Relaxed structures: Cmc21 Cs2Se3(010) on Fm-3m MgS(100)

2 cells of Cs2Se3(010) on 9 of MgS(100), with [101] along [011]; the film is strained by −2.3% and −4.9% in the plane and +3.1% along its normal. The learned potential PET-MAD placed the film on the substrate, for up to three pairs of terminations. DFT then relaxed up to 6 Å on each side of the interface, with the rest of the substrate held and the rest of the film rigid, and the same atoms of each slab alone.

The interface (32 Cs, 63 Mg, 63 S and 48 Se atoms), relaxed in r2SCAN+rVV10:
206
Lattice="10.9889 0 0 0 10.9889 0 0 0 53.76" pbc="T T F"
S 1.83 1.828 6.661
S 5.493 1.828 6.661
S 9.156 1.828 6.661
S 1.83 5.491 6.661
S 5.493 5.491 6.661
S 9.156 5.491 6.661
S 1.83 9.153 6.661
S 5.493 9.153 6.661
S 9.156 9.153 6.661
Mg 3.66 -0.001 6.845
Mg 7.323 -0.001 6.845
Mg 10.986 -0.001 6.845
Mg 3.66 3.662 6.845
Mg 7.323 3.662 6.845
Mg 10.986 3.662 6.845
Mg 3.66 7.325 6.845
Mg 7.323 7.325 6.845
Mg 10.986 7.325 6.845
Mg 1.831 1.831 9.272
Mg 5.494 1.831 9.272
Mg 9.157 1.831 9.272
Mg 1.831 5.494 9.272
Mg 5.494 5.494 9.272
Mg 9.157 5.494 9.272
Mg 1.831 9.156 9.272
Mg 5.494 9.156 9.272
Mg 9.157 9.156 9.272
S -0.001 3.66 9.352
S 3.662 3.66 9.352
S 7.325 3.66 9.352
S -0.001 7.323 9.352
S 3.662 7.323 9.352
S 7.325 7.323 9.352
S -0.001 10.986 9.352
S 3.662 10.986 9.352
S 7.325 10.986 9.352
Mg 0 0 11.916
Mg 3.663 0 11.916
Mg 7.326 0 11.916
S 1.831 1.831 11.916
S 5.494 1.831 11.916
S 9.157 1.831 11.916
Mg 0 3.663 11.916
Mg 3.663 3.663 11.916
Mg 7.326 3.663 11.916
S 1.831 5.494 11.916
S 5.494 5.494 11.916
S 9.157 5.494 11.916
Mg 0 7.326 11.916
Mg 3.663 7.326 11.916
Mg 7.326 7.326 11.916
S 1.831 9.157 11.916
S 5.494 9.157 11.916
S 9.157 9.157 11.916
S 0 0 14.506
S 3.663 0 14.506
S 7.326 0 14.506
Mg 1.831 1.831 14.506
Mg 5.494 1.831 14.506
Mg 9.157 1.831 14.506
S 0 3.663 14.506
S 3.663 3.663 14.506
S 7.326 3.663 14.506
Mg 1.831 5.494 14.506
Mg 5.494 5.494 14.506
Mg 9.157 5.494 14.506
S 0 7.326 14.506
S 3.663 7.326 14.506
S 7.326 7.326 14.506
Mg 1.831 9.157 14.506
Mg 5.494 9.157 14.506
Mg 9.157 9.157 14.506
Mg 0 0 17.096
Mg 3.663 0 17.096
Mg 7.326 0 17.096
S 1.831 1.831 17.096
S 5.494 1.831 17.096
S 9.157 1.831 17.096
Mg 0 3.663 17.096
Mg 3.663 3.663 17.096
Mg 7.326 3.663 17.096
S 1.831 5.494 17.096
S 5.494 5.494 17.096
S 9.157 5.494 17.096
Mg 0 7.326 17.096
Mg 3.663 7.326 17.096
Mg 7.326 7.326 17.096
S 1.831 9.157 17.096
S 5.494 9.157 17.096
S 9.157 9.157 17.096
S 3.643 0.023 19.606
S 7.324 3.661 19.645
S 0.005 7.33 19.645
S 7.327 0.009 19.733
Mg 1.819 1.847 19.704
Mg 5.524 1.813 19.738
Mg 9.134 1.808 19.745
S -0.001 3.666 19.686
S 3.669 3.656 19.657
Mg 1.858 5.52 19.746
Mg 5.484 5.531 19.746
Mg 9.15 5.504 19.725
S 3.656 7.328 19.732
S 7.335 7.32 19.714
Mg 1.854 9.13 19.737
Mg 5.504 9.15 19.711
Mg 9.124 9.17 19.746
S 0.01 10.984 19.655
Mg 3.661 0.006 22.012
Mg 10.972 0.044 22.113
Mg 7.346 3.637 22.094
Mg 3.622 3.685 22.117
Mg 0.032 7.312 22.094
Mg 0.022 3.642 22.191
S 5.436 9.221 22.221
S 5.531 5.434 22.342
S 9.165 5.489 22.348
Mg 7.272 7.387 22.325
S 9.227 9.124 22.343
S 1.85 1.817 22.369
S 9.153 1.841 22.39
S 5.453 1.862 22.432
S 1.823 5.503 22.391
S 1.808 9.203 22.433
Mg 3.733 7.345 22.587
Mg 7.315 10.925 22.583
Se 6.768 7.91 25.186
Se 4.433 7.469 25.368
Se 7.209 10.247 25.353
Cs 3.709 10.981 25.402
Cs 5.251 3.934 25.57
Cs 10.754 9.47 25.573
Cs 9.586 5.152 25.739
Se 10.283 1.82 26.511
Se 1.932 4.478 26.523
Se 1.545 2.222 27.158
Se 7.191 2.213 27.906
Se 1.539 7.559 27.905
Se 4.93 1.607 28.422
Se 2.117 9.827 28.426
Se 7.393 4.519 28.463
Se 10.227 7.338 28.473
Cs 5.667 9.033 28.624
Cs 3.97 5.088 29.328
Cs 9.626 10.764 29.325
Cs 10.775 3.955 29.554
Cs 2.653 1.102 31.296
Cs 8.147 6.597 31.296
Cs 6.848 2.402 31.483
Cs 1.354 7.897 31.483
Se 10.267 1.649 32.344
Se 4.772 7.143 32.344
Se 2.086 4.482 32.354
Se 7.58 9.976 32.354
Se 4.39 4.846 32.855
Se 9.884 10.341 32.855
Se 9.886 4.845 33.826
Se 4.391 10.34 33.826
Se 4.769 1.651 34.333
Se 7.579 4.491 34.327
Se 10.264 7.145 34.333
Se 2.084 9.986 34.327
Cs 1.353 2.402 35.2
Cs 6.848 7.896 35.2
Cs 8.145 1.105 35.376
Cs 2.651 6.599 35.376
Cs 5.4 3.85 37.219
Cs 10.894 9.344 37.219
Cs 9.595 5.149 37.406
Cs 4.101 10.644 37.406
Se 10.327 1.734 38.277
Se 2.025 4.396 38.268
Se 4.833 7.229 38.277
Se 7.519 9.891 38.268
Se 1.643 2.099 38.778
Se 7.137 7.594 38.778
Se 7.138 2.098 39.749
Se 1.644 7.593 39.749
Se 4.832 1.744 40.25
Se 7.516 4.398 40.256
Se 10.326 7.238 40.25
Se 2.022 9.893 40.256
Cs 4.1 5.149 41.124
Cs 9.595 10.644 41.124
Cs 10.892 3.852 41.299
Cs 5.398 9.347 41.299
Cs 2.664 1.085 43.161
Cs 8.159 6.579 43.161
Cs 6.834 2.408 43.289
Cs 1.339 7.903 43.289
Se 10.253 1.681 44.238
Se 2.083 4.479 44.24
Se 4.758 7.176 44.238
Se 7.577 9.974 44.24
Se 4.403 4.857 44.704
Se 9.897 10.352 44.704
Se 9.884 4.887 45.75
Se 4.389 10.381 45.75
Se 4.748 1.712 46.172
Se 7.57 4.491 46.17
Se 10.243 7.207 46.172
Se 2.076 9.985 46.17
Cs 1.418 2.312 47.035
Cs 6.913 7.807 47.035
Cs 8.04 1.191 47.102
Cs 2.546 6.686 47.102

The strained slab of Cmc21 Cs2Se3(010) alone (32 Cs and 48 Se atoms), relaxed in r2SCAN+rVV10:
80
Lattice="10.9889 0 0 0 10.9889 0 0 0 35.84" pbc="T T F"
Cs 5.321 3.927 7.166
Cs 9.661 5.075 7.232
Cs 10.815 9.421 7.166
Cs 4.167 10.57 7.232
Se 10.313 1.754 8.034
Se 2.003 4.456 8.03
Se 4.819 7.249 8.034
Se 7.497 9.951 8.03
Se 1.638 2.14 8.468
Se 7.133 7.635 8.468
Se 7.166 2.092 9.533
Se 1.672 7.587 9.533
Se 4.848 1.736 10.002
Se 7.518 4.411 10.006
Se 10.343 7.23 10.002
Se 2.023 9.905 10.006
Cs 4.09 5.155 10.915
Cs 9.585 10.65 10.915
Cs 10.923 3.825 11.039
Cs 5.429 9.32 11.039
Cs 2.659 1.105 12.913
Cs 8.154 6.599 12.913
Cs 6.855 2.405 13.1
Cs 1.36 7.899 13.1
Se 10.273 1.652 13.962
Se 2.092 4.484 13.971
Se 4.779 7.146 13.962
Se 7.587 9.979 13.971
Se 4.396 4.849 14.473
Se 9.891 10.343 14.473
Se 9.892 4.848 15.443
Se 4.398 10.342 15.443
Se 7.585 4.494 15.944
Se 2.091 9.988 15.944
Se 4.776 1.654 15.95
Se 10.27 7.148 15.95
Cs 1.36 2.405 16.818
Cs 6.854 7.899 16.818
Cs 8.152 1.108 16.993
Cs 2.657 6.602 16.993
Cs 5.406 3.852 18.837
Cs 10.901 9.347 18.837
Cs 9.602 5.152 19.023
Cs 4.108 10.646 19.023
Se 10.334 1.737 19.895
Se 2.031 4.399 19.885
Se 4.839 7.232 19.895
Se 7.526 9.893 19.885
Se 1.649 2.102 20.396
Se 7.143 7.596 20.396
Se 7.145 2.101 21.367
Se 1.65 7.595 21.367
Se 4.838 1.746 21.868
Se 7.523 4.401 21.874
Se 10.332 7.241 21.868
Se 2.029 9.895 21.874
Cs 4.107 5.152 22.741
Cs 9.601 10.646 22.741
Cs 10.899 3.855 22.917
Cs 5.404 9.349 22.917
Cs 2.671 1.088 24.778
Cs 8.165 6.582 24.778
Cs 6.84 2.411 24.907
Cs 1.346 7.905 24.907
Se 10.259 1.684 25.856
Se 2.089 4.482 25.858
Se 4.765 7.178 25.856
Se 7.584 9.976 25.858
Se 4.41 4.86 26.322
Se 9.904 10.355 26.322
Se 9.89 4.889 27.367
Se 4.396 10.384 27.367
Se 4.755 1.715 27.79
Se 7.577 4.494 27.787
Se 10.249 7.21 27.79
Se 2.082 9.988 27.787
Cs 8.047 1.194 28.719
Cs 1.425 2.315 28.653
Cs 2.552 6.688 28.719
Cs 6.919 7.809 28.653
